Relaxed structures: SrNbB4

In SrNbB4, a fraction x of the Nb atoms was replaced by Ti. Every composition used one cell of 12 atoms with 2 of these sites, and the atoms and the lattice relaxed.

SrNbB4 (Cmmm), relaxed in r2SCAN (VASP):
{"group": "Cmmm", "cell": {"a": 3.135, "b": 5.428, "c": 7.894}, "sites": [["B", "8n", 0, 0.3333, 0.2895], ["Nb", "2d", 0, 0, 0.5], ["Sr", "2a", 0, 0, 0]]}

SrNbB4 (Cmmm), relaxed in PBEsol (Quantum ESPRESSO):
{"group": "Cmmm", "cell": {"a": 3.119, "b": 5.4, "c": 7.8}, "sites": [["B", "8n", 0, 0.3334, 0.2891], ["Nb", "2d", 0, 0, 0.5], ["Sr", "2a", 0, 0, 0]]}

Sr2TiNbB8 (Immm), relaxed in PBEsol (Quantum ESPRESSO):
{"group": "Immm", "cell": {"a": 3.119, "b": 5.398, "c": 15.436}, "sites": [["B", "8l", 0, 0.332, 0.3961], ["B", "8l", 0, 0.3349, 0.1024], ["Nb", "2a", 0, 0, 0], ["Sr", "4i", 0, 0, 0.2491], ["Ti", "2c", 0, 0, 0.5]]}

SrTiB4 (Cmmm), relaxed in r2SCAN (VASP):
{"group": "Cmmm", "cell": {"a": 3.129, "b": 5.425, "c": 7.724}, "sites": [["B", "8n", 0, 0.3332, 0.298], ["Sr", "2a", 0, 0, 0], ["Ti", "2d", 0, 0, 0.5]]}

SrTiB4 (Cmmm), relaxed in PBEsol (Quantum ESPRESSO):
{"group": "Cmmm", "cell": {"a": 3.111, "b": 5.392, "c": 7.633}, "sites": [["B", "8n", 0, 0.3333, 0.2983], ["Sr", "2a", 0, 0, 0], ["Ti", "2d", 0, 0, 0.5]]}
